Relaxed crystal structures

LiCrO(SO4) (P-1), relaxed in r2SCAN+U:
{"group": "P-1", "cell": {"a": 5.141, "b": 5.342, "c": 6.964, "alpha": 106.19, "beta": 107.67, "gamma": 98.65}, "sites": [["Li", "2i", 0.2723, 0.6645, 0.7735], ["Cr", "1a", 0, 0, 0], ["Cr", "1b", 0, 0, 0.5], ["S", "2i", 0.3242, 0.6407, 0.2588], ["O", "2i", 0.6062, 0.7667, 0.4255], ["O", "2i", 0.1076, 0.6524, 0.3598], ["O", "2i", 0.3205, 0.3559, 0.1559], ["O", "2i", 0.2657, 0.7694, 0.0927], ["O", "2i", 0.11, 0.9415, 0.7619]]}

LiCr(CO3)2 (R-3), relaxed in r2SCAN:
{"group": "R-3", "cell": {"a": 4.59, "c": 14.825}, "sites": [["Li", "3a", 0, 0, 0], ["Cr", "3b", 0, 0, 0.5], ["C", "6c", 0, 0, 0.2441], ["O", "18f", 0.2714, -0.0158, 0.2448]]}

LiCrB2O5 (P-1), relaxed in r2SCAN+U:
{"group": "P-1", "cell": {"a": 3.036, "b": 6.172, "c": 9.135, "alpha": 103.23, "beta": 90.28, "gamma": 91.26}, "sites": [["Cr", "2i", 0.7318, 0.1995, 0.3338], ["Li", "2i", 0.2439, 0.3859, 0.0817], ["B", "2i", 0.7047, 0.6806, 0.3679], ["B", "2i", 0.3375, 0.8694, 0.1688], ["O", "2i", 0.2531, 0.7018, 0.0586], ["O", "2i", 0.2361, 0.0963, 0.1892], ["O", "2i", 0.7476, 0.4794, 0.2784], ["O", "2i", 0.587, 0.861, 0.3061], ["O", "2i", 0.7623, 0.7322, 0.5219]]}
